Relaxed structures from a DFT study of O on C's site next to P on Si's site in SiC (P63mc)

They can include metastable forms and reference structures, such as a clean host or a free molecule. Learned potentials proposed many of the starting structures, and made any amorphous part.

A periodic cell (C199OPSi199, charge +1), relaxed in HSE06:
400
Lattice="15.3642 0 0 -7.6821 13.3058 0 0 0 20.1129" pbc="T T T"
Si 6.144 0 0
Si 9.217 0.001 0.001
Si 7.681 2.661 -0.002
Si 10.754 2.662 -0.001
Si -3.074 5.323 0.001
Si 0 5.323 0.001
Si 3.074 5.322 -0.002
Si 9.218 5.324 -0.002
Si -4.61 7.985 0
Si -1.537 7.985 0.004
Si 1.537 7.983 0.002
Si 4.61 7.983 -0.002
Si -3.073 10.645 0.001
Si -0.001 10.644 0.004
Si 3.073 10.645 0.001
C 3.069 0.003 1.886
C 6.141 0.001 1.889
C 9.214 0.002 1.888
C 12.287 0.002 1.884
C 15.359 0.003 1.882
C 1.532 2.665 1.883
C 4.608 2.663 1.884
C 7.679 2.662 1.886
C 10.751 2.663 1.886
C 13.824 2.664 1.884
C -0.003 5.326 1.887
C 3.071 5.324 1.885
C 6.144 5.323 1.884
C 9.216 5.325 1.886
C 12.288 5.326 1.888
C -4.612 7.987 1.889
C -1.541 7.989 1.894
C 1.533 7.985 1.889
C 4.607 7.984 1.885
C 7.68 7.984 1.884
C -3.078 10.648 1.89
C -0.007 10.646 1.894
C 3.068 10.646 1.887
C 6.141 10.647 1.883
C 9.215 10.646 1.886
Si -0.005 1.778 2.509
Si 3.069 1.78 2.507
Si 6.143 1.775 2.514
Si 9.215 1.776 2.514
Si 12.287 1.777 2.512
Si -1.54 4.439 2.513
Si 1.533 4.44 2.511
Si 4.607 4.438 2.511
Si 7.68 4.437 2.513
Si 10.752 4.438 2.514
Si -3.076 7.099 2.517
Si -0.004 7.101 2.517
Si 3.07 7.098 2.513
Si 6.143 7.097 2.511
Si 9.216 7.099 2.514
Si -4.613 9.761 2.515
Si -1.546 9.763 2.525
Si 1.531 9.759 2.517
Si 4.604 9.758 2.511
Si 7.675 9.759 2.507
Si -6.153 12.423 2.506
Si -3.078 12.421 2.515
Si -0.004 12.42 2.517
Si 3.068 12.42 2.513
Si 6.14 12.421 2.509
C -0.007 1.78 4.403
C 3.065 1.785 4.4
C 6.14 1.774 4.41
C 9.214 1.776 4.407
C 12.285 1.778 4.405
C -1.542 4.441 4.406
C 1.53 4.444 4.403
C 4.606 4.438 4.405
C 7.679 4.437 4.407
C 10.751 4.439 4.407
C -3.078 7.102 4.411
C -0.009 7.105 4.411
C 3.068 7.1 4.406
C 6.141 7.098 4.405
C 9.216 7.101 4.41
C -4.62 9.764 4.415
C -1.556 9.769 4.431
C 1.525 9.761 4.411
C 4.599 9.759 4.403
C 7.668 9.759 4.4
C -6.157 12.425 4.401
C -3.084 12.425 4.415
C -0.007 12.42 4.411
C 3.065 12.421 4.406
C 6.137 12.422 4.403
Si 3.059 0.016 5.006
Si 6.142 0 5.03
Si 9.213 0.002 5.028
Si 12.282 0.004 5.024
Si 15.351 0.008 5.019
Si 1.526 2.673 5.019
Si 4.605 2.666 5.022
Si 7.679 2.663 5.026
Si 10.75 2.664 5.026
Si 13.82 2.667 5.024
Si -0.006 5.33 5.026
Si 3.069 5.326 5.024
Si 6.143 5.324 5.025
Si 9.216 5.325 5.026
Si 12.287 5.326 5.028
Si -4.611 7.987 5.03
Si -1.545 7.989 5.037
Si 1.531 7.987 5.029
Si 4.604 7.985 5.024
Si 7.676 7.985 5.022
Si -0.009 10.649 5.037
Si 3.063 10.647 5.026
Si 6.131 10.648 5.019
Si 9.198 10.649 5.006
Si -3.096 10.658 5.048
C 3.05 0.029 6.9
C 9.21 0 6.916
C 12.279 0.004 6.912
C 15.347 0.01 6.91
C 1.524 2.679 6.906
C 4.602 2.662 6.912
C 7.677 2.661 6.914
C 10.748 2.665 6.914
C 13.818 2.67 6.912
C -3.077 5.33 6.916
C -0.006 5.334 6.913
C 3.07 5.325 6.912
C 6.144 5.324 6.914
C 9.217 5.327 6.914
C -4.608 7.993 6.924
C -1.547 7.998 6.928
C 1.533 7.986 6.916
C 4.606 7.985 6.912
C 7.678 7.989 6.912
C -0.017 10.647 6.928
C 3.06 10.645 6.913
C 6.124 10.647 6.906
C 9.182 10.65 6.9
C -1.544 13.3 6.924
C -3.127 10.676 6.988
Si 1.505 0.917 7.531
Si 4.604 0.889 7.525
Si 7.677 0.887 7.543
Si 10.744 0.892 7.542
Si 13.808 0.898 7.538
Si 6.142 3.548 7.538
Si -0.013 3.562 7.539
Si 3.066 3.553 7.538
Si 9.214 3.551 7.542
Si 12.282 3.555 7.542
Si -1.541 6.216 7.548
Si 1.535 6.212 7.543
Si 4.607 6.211 7.54
Si 7.68 6.212 7.538
Si 10.753 6.214 7.543
Si 3.07 8.871 7.543
Si 6.138 8.874 7.538
Si 9.214 8.875 7.525
Si 1.529 11.532 7.548
Si 4.591 11.536 7.539
Si 7.641 11.544 7.531
Si -4.697 11.583 7.468
Si -3.077 8.881 7.57
Si 0.001 8.87 7.552
Si -1.547 11.531 7.57
O -5.141 11.839 9.172
C 4.581 0.832 9.417
C 1.491 0.936 9.427
C 7.667 0.873 9.436
C 10.741 0.892 9.435
C 13.803 0.901 9.43
C 3.07 3.543 9.431
C 6.139 3.536 9.431
C -0.014 3.561 9.432
C 9.212 3.552 9.434
C 12.28 3.557 9.435
C -1.529 6.202 9.44
C 1.543 6.203 9.436
C 4.614 6.207 9.433
C 7.69 6.222 9.431
C 10.76 6.23 9.436
C 0.022 8.858 9.444
C 3.082 8.868 9.436
C 6.149 8.876 9.431
C 9.252 8.923 9.417
C 1.546 11.529 9.44
C 4.591 11.538 9.432
C 7.617 11.547 9.427
C -3.011 8.866 9.48
C -1.501 11.481 9.48
Si 3.001 0.065 10.023
Si 9.127 10.675 10.023
Si 12.275 0.005 10.056
Si 15.327 0.022 10.052
Si 4.6 2.648 10.05
Si 1.516 2.692 10.057
Si 7.678 2.655 10.056
Si 10.748 2.665 10.057
Si 13.815 2.673 10.056
Si -3.071 5.328 10.06
Si 0.004 5.323 10.06
Si 3.08 5.319 10.056
Si 6.148 5.321 10.054
Si 9.222 5.329 10.056
Si -4.591 8 10.066
Si -1.494 7.96 10.079
Si 1.555 7.973 10.063
Si 4.616 7.979 10.056
Si 7.689 7.999 10.05
P -2.981 10.592 10.134
Si 0.041 10.62 10.079
Si 3.075 10.641 10.06
Si 6.109 10.647 10.057
Si -1.542 13.282 10.066
Si 1.532 13.301 10.06
C 12.29 0 11.941
C 15.359 0.003 11.935
C 4.613 2.646 11.932
C -1.538 2.663 11.941
C 1.539 2.656 11.939
C 7.684 2.656 11.94
C 10.755 2.661 11.942
C -3.068 5.323 11.944
C 0.01 5.313 11.946
C 3.082 5.315 11.941
C 6.153 5.318 11.938
C 9.224 5.323 11.94
C -4.598 7.986 11.942
C 1.553 7.974 11.949
C 4.621 7.98 11.941
C 7.697 7.988 11.932
C 3.086 10.64 11.946
C 6.151 10.646 11.939
C -6.111 10.668 11.889
C -4.612 13.264 11.889
C -1.533 13.295 11.942
C 1.538 13.302 11.944
C -1.51 7.966 11.959
C -2.993 10.599 11.965
C 0.028 10.631 11.959
Si -0.003 1.777 12.571
Si 3.075 1.763 12.552
Si 6.151 1.767 12.57
Si 9.222 1.771 12.573
Si 12.291 1.775 12.572
Si -1.531 4.434 12.575
Si 1.546 4.43 12.576
Si 4.616 4.428 12.567
Si 7.688 4.432 12.57
Si 10.76 4.434 12.573
Si -3.058 7.092 12.578
Si 0.021 7.081 12.584
Si 3.087 7.088 12.575
Si 6.155 7.094 12.567
Si 9.228 7.095 12.57
Si -1.481 9.726 12.608
Si 1.56 9.747 12.584
Si -4.585 9.755 12.558
Si 4.619 9.753 12.576
Si 7.693 9.761 12.552
Si -6.153 12.423 12.563
Si -3.059 12.4 12.558
Si 0.012 12.408 12.578
Si 3.076 12.415 12.575
Si 6.142 12.42 12.571
C 3.078 1.759 14.444
C -4.597 9.76 14.447
C 7.698 9.761 14.444
C -6.142 12.417 14.449
C -3.069 12.408 14.447
C 0.002 1.772 14.459
C 6.151 1.767 14.459
C 9.222 1.77 14.463
C 12.294 1.773 14.463
C -1.531 4.434 14.465
C 1.545 4.429 14.464
C 4.616 4.428 14.458
C 7.688 4.432 14.46
C 10.76 4.434 14.463
C -3.063 7.095 14.467
C 0.013 7.088 14.472
C 3.084 7.09 14.465
C 6.156 7.095 14.458
C 9.227 7.096 14.459
C -1.513 9.744 14.487
C 1.551 9.751 14.472
C 4.619 9.754 14.464
C 0.006 12.411 14.467
C 3.077 12.415 14.465
C 6.149 12.418 14.459
Si 0.002 -0.001 15.081
Si 12.294 -0.001 15.085
Si -1.534 2.66 15.085
Si 1.541 2.654 15.079
Si 4.614 2.653 15.078
Si 7.687 2.658 15.084
Si 10.758 2.659 15.086
Si -3.068 5.32 15.088
Si 0.008 5.315 15.09
Si 3.081 5.317 15.086
Si 6.152 5.319 15.082
Si 9.224 5.32 15.084
Si -4.601 7.982 15.081
Si -1.523 7.973 15.099
Si 1.548 7.977 15.093
Si 4.618 7.98 15.086
Si 7.691 7.983 15.078
Si -6.135 10.645 15.078
Si -3.058 10.636 15.084
Si 0.016 10.639 15.099
Si 3.083 10.642 15.09
Si 6.155 10.644 15.079
Si -4.604 13.297 15.078
Si -1.531 13.299 15.081
Si 1.542 13.303 15.088
C 12.294 -0.001 16.97
C -1.534 2.66 16.97
C 1.541 2.657 16.965
C 4.611 2.657 16.964
C 7.684 2.659 16.969
C 10.757 2.66 16.971
C -3.069 5.321 16.972
C 0.004 5.318 16.974
C 3.077 5.319 16.97
C 6.149 5.321 16.967
C 9.222 5.322 16.969
C -4.605 7.985 16.967
C -1.531 7.978 16.98
C 1.542 7.98 16.976
C 4.614 7.981 16.97
C 7.687 7.985 16.964
C -6.14 10.644 16.963
C -3.067 10.642 16.968
C 0.008 10.643 16.98
C 3.079 10.643 16.974
C 6.152 10.643 16.965
C -7.678 13.304 16.966
C -4.605 13.301 16.963
C -1.535 13.301 16.967
C 1.539 13.304 16.972
Si 1.54 0.884 17.595
Si 4.612 0.884 17.596
Si 7.684 0.885 17.599
Si 10.757 0.886 17.6
Si 13.83 0.886 17.598
Si 0.003 3.545 17.599
Si 3.076 3.545 17.597
Si 6.147 3.546 17.596
Si 9.22 3.547 17.599
Si 12.293 3.547 17.6
Si -1.533 6.205 17.606
Si 1.541 6.206 17.602
Si 4.613 6.207 17.599
Si 7.685 6.209 17.596
Si 10.758 6.209 17.599
Si -3.068 8.868 17.601
Si 0.006 8.867 17.606
Si 3.078 8.869 17.602
Si 6.15 8.87 17.597
Si 9.222 8.87 17.596
Si -4.604 11.529 17.597
Si -1.532 11.529 17.601
Si 1.542 11.531 17.606
Si 4.614 11.531 17.599
Si 7.686 11.53 17.595
C 1.537 0.887 19.488
C 4.609 0.886 19.489
C 7.681 0.886 19.491
C 10.754 0.887 19.492
C 13.827 0.887 19.489
C 0 3.548 19.49
C 3.073 3.547 19.489
C 6.145 3.548 19.488
C 9.218 3.549 19.491
C 12.291 3.549 19.492
C -1.536 6.21 19.496
C 1.537 6.209 19.493
C 4.61 6.209 19.49
C 7.682 6.21 19.488
C 10.755 6.211 19.491
C -3.073 8.871 19.494
C 0.001 8.87 19.497
C 3.074 8.87 19.493
C 6.147 8.871 19.489
C 9.219 8.871 19.489
C -4.609 11.532 19.489
C -1.537 11.531 19.494
C 1.536 11.532 19.496
C 4.61 11.532 19.49
C 7.683 11.532 19.488
Si -0.001 0.001 20.108
Si 3.073 0 20.11
Si 12.29 0.001 20.11
Si -1.537 2.662 20.11
Si 1.536 2.662 20.109
Si 4.609 2.661 20.109
Si 6.146 5.322 20.11
Si 7.682 7.984 20.109
Si -6.146 10.645 20.11
Si 6.145 10.645 20.109

A periodic cell (C199OPSi199, charge +3), relaxed in DD-r2SCAN (15.1% exact exchange):
400
Lattice="15.3472 0 0 -7.6736 13.2911 0 0 0 20.0951" pbc="T T T"
Si 9.207 0.001 -0.001
Si 12.277 0.001 -0.002
Si -1.536 2.659 -0.002
Si 4.603 2.659 -0.002
Si 7.672 2.659 -0.001
Si 10.742 2.659 -0.001
Si -3.071 5.317 -0.001
Si 0 5.317 -0.001
Si 3.07 5.317 -0.001
Si 6.138 5.317 -0.001
Si 9.207 5.318 -0.001
Si -1.535 7.976 0
Si 1.535 7.974 0
Si 4.604 7.974 -0.001
Si 7.673 7.975 -0.002
Si -0.001 10.633 0
Si 3.069 10.633 -0.001
C 3.066 0.002 1.885
C 6.136 0 1.886
C 9.205 0.001 1.885
C 12.275 0.002 1.883
C 15.344 0.002 1.882
C 1.533 2.66 1.884
C 4.602 2.658 1.886
C 7.671 2.659 1.885
C 10.74 2.66 1.884
C 13.81 2.66 1.883
C -3.072 5.319 1.885
C -0.002 5.319 1.885
C 3.068 5.317 1.885
C 6.138 5.317 1.885
C 9.207 5.319 1.885
C -4.606 7.977 1.886
C -1.538 7.978 1.888
C 1.533 7.976 1.886
C 4.603 7.975 1.885
C 7.673 7.976 1.886
C -3.073 10.635 1.887
C -0.005 10.634 1.888
C 3.066 10.634 1.885
C 6.136 10.634 1.884
C 9.205 10.635 1.885
Si -0.004 1.775 2.506
Si 3.066 1.775 2.507
Si 6.137 1.773 2.509
Si 9.206 1.774 2.509
Si 12.275 1.774 2.508
Si -1.537 4.432 2.508
Si 1.533 4.433 2.508
Si 4.603 4.432 2.509
Si 7.672 4.431 2.51
Si 10.741 4.431 2.509
Si -3.072 7.09 2.508
Si -0.002 7.09 2.509
Si 3.068 7.089 2.509
Si 6.137 7.089 2.509
Si 9.206 7.09 2.509
Si -4.609 9.748 2.505
Si -1.54 9.75 2.51
Si 1.532 9.748 2.509
Si 4.601 9.747 2.508
Si 7.669 9.748 2.506
Si -6.144 12.408 2.503
Si -3.073 12.408 2.505
Si -0.002 12.407 2.508
Si 3.067 12.406 2.508
Si 6.134 12.407 2.506
C -0.005 1.776 4.4
C 3.064 1.776 4.406
C 6.136 1.771 4.408
C 9.205 1.773 4.403
C 12.274 1.775 4.401
C -1.538 4.434 4.402
C 1.531 4.435 4.402
C 4.602 4.431 4.404
C 7.672 4.431 4.404
C 10.74 4.433 4.403
C -3.072 7.092 4.406
C -0.005 7.094 4.406
C 3.067 7.09 4.403
C 6.138 7.09 4.404
C 9.208 7.092 4.408
C 1.528 9.748 4.406
C 4.599 9.748 4.402
C 7.668 9.75 4.406
C -4.612 9.751 4.408
C -1.547 9.754 4.417
C -6.146 12.409 4.403
C -3.077 12.41 4.408
C -0.005 12.406 4.406
C 3.064 12.406 4.402
C 6.133 12.407 4.4
Si 3.059 0.008 5.003
Si 6.138 0.001 5.015
Si 9.207 0.003 5.017
Si 12.271 0.004 5.016
Si 15.335 0.007 5.011
Si 1.526 2.665 5.014
Si 4.602 2.661 5.017
Si 7.673 2.66 5.019
Si 10.74 2.66 5.018
Si 13.806 2.662 5.016
Si -0.004 5.319 5.017
Si 3.067 5.318 5.018
Si 6.138 5.317 5.019
Si 9.207 5.316 5.019
Si 12.274 5.316 5.017
Si -4.605 7.975 5.015
Si -1.539 7.976 5.015
Si 1.534 7.975 5.017
Si 4.602 7.976 5.018
Si 7.67 7.975 5.017
Si -3.085 10.642 5.006
Si -0.003 10.636 5.016
Si 3.065 10.635 5.017
Si 6.129 10.637 5.014
Si 9.196 10.638 5.003
C 3.055 0.008 6.92
C 9.202 0.001 6.908
C 12.269 0.003 6.906
C 15.335 0.007 6.904
C 1.527 2.666 6.905
C 4.6 2.655 6.909
C 7.67 2.656 6.909
C 10.738 2.661 6.907
C 13.806 2.664 6.906
C -3.073 5.322 6.908
C -0.005 5.323 6.907
C 3.068 5.317 6.907
C 6.138 5.317 6.908
C 9.208 5.321 6.909
C -4.6 7.985 6.923
C -1.54 7.985 6.919
C 1.535 7.975 6.908
C 4.603 7.975 6.907
C 7.674 7.98 6.909
C -0.011 10.632 6.919
C 3.061 10.633 6.907
C 6.128 10.635 6.905
C 9.194 10.642 6.92
C -3.104 10.653 6.948
C -1.541 13.283 6.923
Si 1.507 0.906 7.521
Si 4.602 0.891 7.522
Si 7.675 0.888 7.532
Si 10.738 0.891 7.532
Si 13.797 0.895 7.53
Si 3.065 3.548 7.53
Si 6.138 3.545 7.531
Si 9.206 3.545 7.532
Si 12.271 3.546 7.532
Si -0.01 3.551 7.529
Si -1.539 6.201 7.526
Si 1.536 6.201 7.531
Si 4.604 6.203 7.532
Si 7.672 6.203 7.531
Si 10.742 6.2 7.532
Si -3.067 8.871 7.505
Si 0.01 8.855 7.527
Si 3.071 8.861 7.531
Si 6.134 8.863 7.53
Si 9.203 8.86 7.522
Si -4.651 11.546 7.453
Si -1.542 11.512 7.505
Si 1.534 11.524 7.526
Si 4.593 11.525 7.529
Si 7.643 11.533 7.521
O -4.82 11.644 9.332
C 4.584 0.844 9.418
C 1.512 0.894 9.417
C 7.659 0.869 9.427
C 10.734 0.889 9.425
C 13.799 0.894 9.423
C -0.01 3.55 9.422
C 3.066 3.538 9.423
C 6.134 3.535 9.424
C 9.204 3.547 9.425
C 12.271 3.551 9.425
C -1.542 6.206 9.423
C 1.538 6.197 9.425
C 4.606 6.201 9.425
C 7.679 6.211 9.424
C 10.75 6.224 9.427
C 0.017 8.851 9.429
C 3.076 8.861 9.425
C 6.143 8.867 9.423
C 9.235 8.9 9.417
C 1.528 11.524 9.423
C 4.595 11.525 9.423
C 7.656 11.535 9.417
C -3.06 8.924 9.453
C -1.585 11.48 9.453
Si 12.267 0.006 10.049
Si 3.025 0.078 10.044
Si 1.524 2.677 10.048
Si 4.598 2.664 10.049
Si 10.739 2.661 10.05
Si 13.802 2.665 10.049
Si 3.076 5.313 10.048
Si 6.138 5.317 10.048
Si 4.61 7.97 10.048
Si 7.666 7.978 10.048
Si 6.117 10.633 10.048
Si 9.118 10.632 10.044
Si 6.133 0.023 10.076
Si 9.209 0.006 10.055
Si 15.318 0.017 10.053
Si 7.671 2.66 10.05
Si 0.009 5.312 10.052
Si 9.206 5.318 10.05
Si 12.273 5.313 10.055
Si -1.457 7.93 10.079
Si 1.565 7.957 10.053
Si 10.72 7.968 10.076
Si 0.078 10.588 10.079
Si 3.078 10.627 10.052
P -2.759 10.454 10.179
C 12.277 0.001 11.93
C 15.344 0.002 11.927
C 4.606 2.65 11.925
C -1.536 2.658 11.93
C 1.534 2.653 11.926
C 7.676 2.656 11.93
C 10.743 2.658 11.931
C -3.067 5.315 11.932
C 0.004 5.31 11.931
C 3.073 5.312 11.93
C 6.143 5.314 11.929
C 9.212 5.316 11.93
C -4.598 7.969 11.933
C -1.522 7.962 11.939
C 1.543 7.97 11.934
C 4.61 7.974 11.93
C 7.682 7.978 11.925
C -3.056 10.626 11.866
C 0.017 10.628 11.939
C 3.077 10.633 11.931
C 6.144 10.636 11.926
C -6.113 10.651 11.893
C -4.607 13.26 11.894
C -1.527 13.289 11.933
C 1.537 13.29 11.932
Si -0.005 1.776 12.566
Si 3.069 1.779 12.556
Si 6.146 1.784 12.57
Si 9.212 1.774 12.567
Si 12.277 1.773 12.566
Si -1.532 4.425 12.568
Si 1.542 4.427 12.566
Si 4.608 4.431 12.563
Si 7.676 4.429 12.564
Si 10.743 4.426 12.567
Si -3.065 7.07 12.575
Si 0.026 7.067 12.578
Si 3.082 7.082 12.567
Si 6.14 7.085 12.563
Si 9.202 7.077 12.57
Si -4.625 9.718 12.556
Si -1.454 9.7 12.597
Si 1.566 9.735 12.578
Si 4.611 9.743 12.566
Si 7.667 9.744 12.556
Si -6.153 12.413 12.564
Si -3.055 12.438 12.556
Si 0.018 12.411 12.575
Si 3.076 12.406 12.568
Si 6.133 12.408 12.566
C 0 1.771 14.448
C 3.071 1.762 14.437
C 6.141 1.769 14.449
C 1.538 4.427 14.449
C 4.607 4.426 14.447
C 7.676 4.429 14.449
C 6.144 7.088 14.447
C 9.212 7.088 14.449
C -1.534 9.746 14.45
C 4.609 9.746 14.45
C 7.683 9.75 14.437
C -4.595 9.751 14.426
C -6.138 12.405 14.439
C -3.068 12.395 14.426
C 6.14 12.405 14.448
C 9.21 1.771 14.451
C 12.279 1.772 14.451
C -1.532 4.429 14.451
C 10.745 4.43 14.451
C -3.066 7.087 14.451
C 0.006 7.085 14.455
C 3.075 7.086 14.451
C 1.54 9.744 14.455
C 0.004 12.403 14.451
C 3.072 12.404 14.451
Si 6.145 0 15.074
Si 9.216 0.002 15.079
Si 12.279 0.001 15.077
Si 15.344 0.002 15.074
Si -1.535 2.657 15.077
Si 1.534 2.655 15.073
Si 4.606 2.657 15.073
Si 7.678 2.659 15.077
Si 10.745 2.657 15.077
Si 0.003 5.309 15.08
Si 3.073 5.313 15.077
Si 6.142 5.315 15.075
Si 9.21 5.313 15.077
Si 12.279 5.309 15.079
Si -4.601 7.969 15.074
Si -1.531 7.961 15.083
Si 1.543 7.97 15.083
Si 4.609 7.973 15.077
Si 7.676 7.974 15.073
Si -6.138 10.636 15.071
Si -3.07 10.633 15.075
Si 0.014 10.637 15.083
Si 3.078 10.634 15.08
Si 6.141 10.635 15.073
Si -4.607 13.289 15.071
C -6.135 10.632 16.947
C -3.068 10.632 16.948
C -4.601 13.288 16.947
C 0.002 -0.001 16.952
C 9.209 -0.001 16.956
C 12.279 0 16.956
C -1.534 2.658 16.956
C 1.537 2.656 16.952
C 4.604 2.656 16.952
C 7.674 2.658 16.955
C 10.743 2.658 16.956
C -3.068 5.317 16.956
C 0.002 5.315 16.957
C 3.071 5.315 16.955
C 6.14 5.316 16.954
C 9.209 5.317 16.955
C -4.602 7.978 16.95
C -1.533 7.975 16.956
C 1.537 7.973 16.959
C 4.606 7.974 16.956
C 7.675 7.976 16.952
C 0 10.631 16.956
C 3.072 10.632 16.957
C 6.142 10.632 16.952
C -1.536 13.288 16.95
Si 1.535 0.886 17.583
Si 4.604 0.887 17.583
Si 7.674 0.886 17.585
Si 10.744 0.887 17.587
Si 13.813 0.886 17.585
Si 0.001 3.542 17.586
Si 3.07 3.544 17.585
Si 6.139 3.544 17.585
Si 9.209 3.544 17.587
Si 12.278 3.543 17.587
Si -1.533 6.2 17.588
Si 1.537 6.2 17.588
Si 4.605 6.202 17.586
Si 7.674 6.202 17.585
Si 10.743 6.202 17.585
Si -3.069 8.86 17.585
Si 0.004 8.859 17.589
Si 3.073 8.86 17.588
Si 6.14 8.86 17.585
Si 9.208 8.86 17.583
Si -4.604 11.519 17.583
Si -1.533 11.519 17.585
Si 1.538 11.519 17.588
Si 4.606 11.519 17.586
Si 7.674 11.519 17.583
C 1.535 0.886 19.471
C 4.603 0.886 19.472
C 7.671 0.886 19.473
C 10.742 0.886 19.475
C 13.812 0.886 19.473
C 0 3.545 19.474
C 3.069 3.544 19.474
C 6.137 3.544 19.473
C 9.207 3.545 19.475
C 12.277 3.545 19.475
C -1.535 6.204 19.475
C 1.535 6.203 19.476
C 4.604 6.203 19.474
C 7.673 6.204 19.473
C 10.742 6.205 19.473
C -3.07 8.862 19.473
C 0 8.861 19.476
C 3.069 8.861 19.476
C 6.139 8.861 19.474
C 9.208 8.862 19.472
C -4.605 11.519 19.471
C -1.536 11.519 19.473
C 1.533 11.518 19.475
C 4.604 11.519 19.474
C 7.674 11.519 19.471
Si -0.001 0.001 20.091
Si 3.068 0.001 20.091
Si 6.138 0.001 20.093
Si 1.534 2.659 20.093
Si -4.606 7.975 20.093
Si -6.14 10.633 20.091
Si -3.071 10.634 20.093
Si 6.138 10.633 20.093
